Relaxed structures from a DFT study of acac adsorbed on Al-terminated θ-CuAl2(001) precovered with 10.9 O per nm²

They can include metastable forms and reference structures, such as a clean host or a free molecule. Learned potentials proposed many of the starting structures, and made any amorphous part.

A slab (Al64C5Cu24H7O18), relaxed in rev-vdW-DF2 with the first 48 atoms held:
118
Lattice="12.0884 0 0 0 12.0884 0 0 0 27.5" pbc="T T F"
Al 3.979 0.957 6
Al 10.023 0.957 6
Al 0.957 2.065 6
Al 7.001 2.065 6
Al 5.088 3.979 6
Al 11.132 3.979 6
Al 2.065 5.088 6
Al 8.11 5.088 6
Al 3.979 7.001 6
Al 10.023 7.001 6
Al 0.957 8.11 6
Al 7.001 8.11 6
Al 5.088 10.023 6
Al 11.132 10.023 6
Al 2.065 11.132 6
Al 8.11 11.132 6
Cu 0 0 7.218
Cu 6.044 0 7.218
Cu 3.022 3.022 7.218
Cu 9.066 3.022 7.218
Cu 0 6.044 7.218
Cu 6.044 6.044 7.218
Cu 3.022 9.066 7.218
Cu 9.066 9.066 7.218
Al 2.065 0.957 8.435
Al 8.11 0.957 8.435
Al 5.088 2.065 8.435
Al 11.132 2.065 8.435
Al 0.957 3.979 8.435
Al 7.001 3.979 8.435
Al 3.979 5.088 8.435
Al 10.023 5.088 8.435
Al 2.065 7.001 8.435
Al 8.11 7.001 8.435
Al 5.088 8.11 8.435
Al 11.132 8.11 8.435
Al 0.957 10.023 8.435
Al 7.001 10.023 8.435
Al 3.979 11.132 8.435
Al 10.023 11.132 8.435
Cu 0 0 9.653
Cu 6.044 0 9.653
Cu 3.022 3.022 9.653
Cu 9.066 3.022 9.653
Cu 0 6.044 9.653
Cu 6.044 6.044 9.653
Cu 3.022 9.066 9.653
Cu 9.066 9.066 9.653
Al 7.048 2.089 10.756
Al 2.029 5.06 10.759
Al 6.994 8.096 10.803
Al 0.915 8.15 10.762
Al 2.053 11.124 10.827
Al 8.079 11.124 10.84
Al 4.023 1.037 10.927
Al 10.082 0.989 10.939
Al 5.088 4.023 10.87
Al 3.965 7.041 10.882
Al 1.07 1.996 10.951
Al 11.102 3.984 10.958
Al 8.032 4.974 11.023
Al 10.025 7.039 10.971
Al 5.025 10.124 10.97
Al 10.983 10.12 11.124
Cu 6.11 0.122 11.981
Cu 6.004 6.123 11.996
Cu 0.044 0.031 12.102
Cu 3.085 3.14 12.075
Cu 0.021 6.035 12.075
Cu 2.992 9.11 12.133
Cu 9.143 2.946 12.152
Cu 8.991 9.077 12.192
Al 7.512 1.576 13.417
Al 1.533 4.62 13.438
Al 1.448 7.537 13.375
Al 1.334 10.556 13.478
Al 1.99 1.639 13.789
Al 6.73 4.694 13.842
Al 4.287 6.234 13.81
Al 6.834 7.587 13.811
O 7.437 9.251 13.903
Al 6.83 10.931 13.858
Al 4.625 3.036 14.003
O 2.494 6.162 14.138
O 6.473 2.877 14.155
O 0.579 8.991 14.17
Al 10.825 9.029 14.227
Al 4.216 9.278 14.236
Al 11.02 3.012 14.261
O 0.812 3.092 14.271
O 2.138 11.912 14.433
O 8.065 0.119 14.472
Al 9.856 0.001 14.645
O 4.974 4.76 14.587
Al 9.592 5.996 14.586
O 7.779 6.075 14.552
O 5.11 7.734 14.559
O 5.113 10.871 14.636
O 3.725 1.693 14.771
O 10.317 4.485 14.854
O 10.273 7.522 14.855
O 10.62 1.483 14.96
O 10.43 10.534 14.971
Al 3.783 12.011 15.197
O 3.203 9.671 15.743
H 1.243 7.816 16.449
H 2.899 7.209 16.618
C 2.673 9.324 16.878
O 3.745 0.013 16.985
C 2.175 7.926 17.031
C 2.56 10.243 17.926
C 3.114 11.53 17.96
H 1.962 7.682 18.078
H 2.068 9.897 18.833
H 2.467 1.187 18.99
C 3.028 0.265 19.208
H 4.04 0.574 19.51
H 2.543 11.819 20.032

A slab (Al64C5Cu24H7O18), relaxed in rev-vdW-DF2 with the first 48 atoms held:
118
Lattice="12.0884 0 0 0 12.0884 0 0 0 27.5" pbc="T T F"
Al 3.979 0.957 6
Al 10.023 0.957 6
Al 0.957 2.065 6
Al 7.001 2.065 6
Al 5.088 3.979 6
Al 11.132 3.979 6
Al 2.065 5.088 6
Al 8.11 5.088 6
Al 3.979 7.001 6
Al 10.023 7.001 6
Al 0.957 8.11 6
Al 7.001 8.11 6
Al 5.088 10.023 6
Al 11.132 10.023 6
Al 2.065 11.132 6
Al 8.11 11.132 6
Cu 0 0 7.218
Cu 6.044 0 7.218
Cu 3.022 3.022 7.218
Cu 9.066 3.022 7.218
Cu 0 6.044 7.218
Cu 6.044 6.044 7.218
Cu 3.022 9.066 7.218
Cu 9.066 9.066 7.218
Al 2.065 0.957 8.435
Al 8.11 0.957 8.435
Al 5.088 2.065 8.435
Al 11.132 2.065 8.435
Al 0.957 3.979 8.435
Al 7.001 3.979 8.435
Al 3.979 5.088 8.435
Al 10.023 5.088 8.435
Al 2.065 7.001 8.435
Al 8.11 7.001 8.435
Al 5.088 8.11 8.435
Al 11.132 8.11 8.435
Al 0.957 10.023 8.435
Al 7.001 10.023 8.435
Al 3.979 11.132 8.435
Al 10.023 11.132 8.435
Cu 0 0 9.653
Cu 6.044 0 9.653
Cu 3.022 3.022 9.653
Cu 9.066 3.022 9.653
Cu 0 6.044 9.653
Cu 6.044 6.044 9.653
Cu 3.022 9.066 9.653
Cu 9.066 9.066 9.653
Al 6.999 2.08 10.756
Al 0.951 2.171 10.788
Al 1.98 5.069 10.823
Al 3.951 6.948 10.836
Al 0.945 8.118 10.77
Al 7.013 8.116 10.772
Al 3.94 1.022 10.918
Al 5.049 4.035 10.904
Al 10.023 7.009 10.92
Al 5.045 10.059 10.939
Al 2.047 11.033 10.852
Al 8.057 11.158 10.862
Al 10.103 1.042 10.959
Al 10.969 4.123 11.047
Al 8.019 4.984 11.008
Al 11.052 10.118 11.033
Cu 5.967 0.111 12.015
Cu 6.041 6.174 11.954
Cu 0.141 0.11 12.076
Cu 3.013 3.21 12.092
Cu 0.057 6.135 12.1
Cu 3.048 8.944 12.066
Cu 9.092 9.097 12.125
Cu 9.004 2.947 12.17
Al 7.367 1.593 13.453
Al 1.201 4.398 13.461
Al 1.517 7.59 13.46
Al 1.613 10.552 13.674
Al 7.152 10.783 13.69
Al 6.776 4.627 13.762
Al 4.358 6.442 13.783
Al 6.942 7.556 13.774
O 7.785 9.115 13.75
O 0.98 0.11 13.94
O 0.373 2.85 13.882
Al 4.435 12.043 13.977
Al 4.413 9.402 14.076
O 6.301 2.858 14.217
Al 10.665 2.939 14.204
Al 4.406 3.2 14.17
O 0.655 9.079 14.203
Al 10.91 9.082 14.199
O 8.069 0.114 14.387
O 5.083 4.94 14.431
O 3.627 1.49 14.451
Al 1.655 1.661 14.482
Al 9.622 6.026 14.515
O 7.822 6.057 14.475
O 2.662 6.484 14.493
O 5.266 7.868 14.533
O 3.203 10.737 14.468
O 5.606 10.694 14.583
O 10.325 7.553 14.724
Al 9.788 0.03 14.815
O 10.309 4.518 14.827
O 10.399 10.558 14.912
O 10.384 1.55 15.192
C 1.951 5.247 15.151
H 0.247 6.545 15.635
C 2.939 4.435 15.952
O 1.753 2.348 16.123
C 0.961 5.864 16.127
C 2.728 3.18 16.486
H 3.723 5.013 16.454
H 0.366 5.06 16.587
H 1.487 6.418 16.925
H 4 1.663 17.311
C 3.608 2.655 17.586
H 4.439 3.331 17.823
H 2.995 2.515 18.491

A slab (Al64C5Cu24H7O18), relaxed in rev-vdW-DF2 with the first 48 atoms held:
118
Lattice="12.0884 0 0 0 12.0884 0 0 0 27.5" pbc="T T F"
Al 3.979 0.957 6
Al 10.023 0.957 6
Al 0.957 2.065 6
Al 7.001 2.065 6
Al 5.088 3.979 6
Al 11.132 3.979 6
Al 2.065 5.088 6
Al 8.11 5.088 6
Al 3.979 7.001 6
Al 10.023 7.001 6
Al 0.957 8.11 6
Al 7.001 8.11 6
Al 5.088 10.023 6
Al 11.132 10.023 6
Al 2.065 11.132 6
Al 8.11 11.132 6
Cu 0 0 7.218
Cu 6.044 0 7.218
Cu 3.022 3.022 7.218
Cu 9.066 3.022 7.218
Cu 0 6.044 7.218
Cu 6.044 6.044 7.218
Cu 3.022 9.066 7.218
Cu 9.066 9.066 7.218
Al 2.065 0.957 8.435
Al 8.11 0.957 8.435
Al 5.088 2.065 8.435
Al 11.132 2.065 8.435
Al 0.957 3.979 8.435
Al 7.001 3.979 8.435
Al 3.979 5.088 8.435
Al 10.023 5.088 8.435
Al 2.065 7.001 8.435
Al 8.11 7.001 8.435
Al 5.088 8.11 8.435
Al 11.132 8.11 8.435
Al 0.957 10.023 8.435
Al 7.001 10.023 8.435
Al 3.979 11.132 8.435
Al 10.023 11.132 8.435
Cu 0 0 9.653
Cu 6.044 0 9.653
Cu 3.022 3.022 9.653
Cu 9.066 3.022 9.653
Cu 0 6.044 9.653
Cu 6.044 6.044 9.653
Cu 3.022 9.066 9.653
Cu 9.066 9.066 9.653
Al 7.034 2.077 10.735
Al 2.04 5.073 10.759
Al 7.023 8.09 10.786
Al 2.011 11.081 10.778
Al 8.038 11.149 10.838
Al 3.966 0.984 10.87
Al 5.118 4.029 10.866
Al 8.107 5.029 10.949
Al 4.012 7.032 10.893
Al 5.059 10.073 10.911
Al 10.061 1.013 10.962
Al 1.095 1.967 11.007
Al 11.149 4.008 10.968
Al 10.125 7.063 11.008
Al 1.035 8.043 10.959
Al 11.058 10.07 11.028
Cu 5.974 0.123 12.033
Cu 6.098 6.104 11.958
Cu 12.031 0.021 12.125
Cu 9.136 3.037 12.119
Cu 3.146 3.151 12.051
Cu 3.061 9.071 12.131
Cu 9.019 9.135 12.137
Cu 0.119 6.048 12.178
Al 7.602 1.544 13.325
Al 1.447 10.64 13.361
Al 1.732 4.653 13.459
Al 7.042 7.543 13.738
Al 2.168 1.715 13.821
Al 6.997 4.648 13.757
Al 4.522 6.19 13.812
O 7.663 9.207 13.805
Al 6.992 10.853 13.786
Al 4.342 0.057 13.905
Al 4.82 3.111 13.94
O 6.642 2.851 14.101
O 2.763 6.072 14.116
Al 1.651 7.61 14.059
O 0.651 9.2 14.148
O 2.499 11.932 14.128
Al 4.34 9.147 14.202
Al 10.932 9.184 14.185
O 8.195 0.094 14.293
Al 11.24 3.092 14.345
Al 9.84 6.057 14.301
Al 10.033 0.076 14.396
O 1.008 3.123 14.354
O 8.01 6.067 14.407
O 5.357 7.691 14.513
O 3.953 1.719 14.643
O 5.25 4.76 14.585
O 5.248 10.678 14.617
O 10.32 7.652 14.653
O 10.534 4.584 14.825
O 10.682 1.574 14.904
O 10.455 10.623 14.971
O 2.982 8.685 15.42
O 0.87 6.923 15.611
C 2.589 9.07 16.629
H 3.165 11.116 16.708
C 0.732 7.413 16.777
H 4.443 9.99 17.196
C 1.511 8.493 17.27
C 3.362 10.18 17.259
H 11.649 5.74 17.4
H 10.801 7.292 17.357
C 11.755 6.808 17.634
H 1.273 8.866 18.265
H 3.072 10.323 18.306
H 11.933 6.965 18.704

A slab (Al64Cu24O16), relaxed in rev-vdW-DF2 with the first 48 atoms held:
104
Lattice="12.0884 0 0 0 12.0884 0 0 0 27.5" pbc="T T F"
Al 3.979 0.957 6
Al 10.023 0.957 6
Al 0.957 2.065 6
Al 7.001 2.065 6
Al 5.088 3.979 6
Al 11.132 3.979 6
Al 2.065 5.088 6
Al 8.11 5.088 6
Al 3.979 7.001 6
Al 10.023 7.001 6
Al 0.957 8.11 6
Al 7.001 8.11 6
Al 5.088 10.023 6
Al 11.132 10.023 6
Al 2.065 11.132 6
Al 8.11 11.132 6
Cu 0 0 7.218
Cu 6.044 0 7.218
Cu 3.022 3.022 7.218
Cu 9.066 3.022 7.218
Cu 0 6.044 7.218
Cu 6.044 6.044 7.218
Cu 3.022 9.066 7.218
Cu 9.066 9.066 7.218
Al 2.065 0.957 8.435
Al 8.11 0.957 8.435
Al 5.088 2.065 8.435
Al 11.132 2.065 8.435
Al 0.957 3.979 8.435
Al 7.001 3.979 8.435
Al 3.979 5.088 8.435
Al 10.023 5.088 8.435
Al 2.065 7.001 8.435
Al 8.11 7.001 8.435
Al 5.088 8.11 8.435
Al 11.132 8.11 8.435
Al 0.957 10.023 8.435
Al 7.001 10.023 8.435
Al 3.979 11.132 8.435
Al 10.023 11.132 8.435
Cu 0 0 9.653
Cu 6.044 0 9.653
Cu 3.022 3.022 9.653
Cu 9.066 3.022 9.653
Cu 0 6.044 9.653
Cu 6.044 6.044 9.653
Cu 3.022 9.066 9.653
Cu 9.066 9.066 9.653
Al 1.009 2.056 10.821
Al 7.048 2.084 10.762
Al 2.026 5.029 10.786
Al 0.912 8.136 10.766
Al 7.01 8.09 10.796
Al 2.038 11.128 10.757
Al 3.982 1.02 10.919
Al 10.059 0.963 10.899
Al 5.074 4.022 10.898
Al 3.96 7.008 10.874
Al 5.051 10.096 10.916
Al 8.025 11.132 10.871
Al 11.098 4.043 10.954
Al 8.057 4.983 10.999
Al 10.038 7.048 10.965
Al 10.998 10.131 11.093
Cu 5.993 0.169 12.044
Cu 6.029 6.116 11.982
Cu 0.041 0.074 12.098
Cu 9.212 2.943 12.116
Cu 0.054 6.088 12.088
Cu 2.952 9.105 12.051
Cu 3.116 3.088 12.167
Cu 9.012 9.108 12.175
Al 7.574 1.625 13.404
Al 1.497 7.573 13.421
Al 1.479 10.652 13.417
Al 1.536 1.552 13.487
Al 1.544 4.622 13.453
Al 6.935 7.603 13.748
Al 6.832 4.806 13.848
Al 4.331 6.228 13.838
Al 4.457 9.27 13.805
O 7.579 9.25 13.847
Al 6.948 10.915 13.816
Al 4.294 0.2 14.09
O 6.695 3.03 14.109
O 2.536 6.174 14.142
O 2.466 12.07 14.126
O 0.679 3.115 14.158
Al 4.813 3.082 14.168
Al 10.901 3.085 14.238
O 0.705 9.112 14.17
Al 10.967 9.143 14.264
O 8.103 0.139 14.421
O 5.193 7.766 14.447
O 7.872 6.183 14.538
O 5.096 4.828 14.649
Al 9.673 6.115 14.612
O 5.197 10.729 14.558
Al 9.878 0.072 14.698
O 10.387 7.628 14.812
O 10.313 4.58 14.875
O 4.474 1.634 15.023
O 10.551 1.584 15.021
O 10.48 10.616 14.986
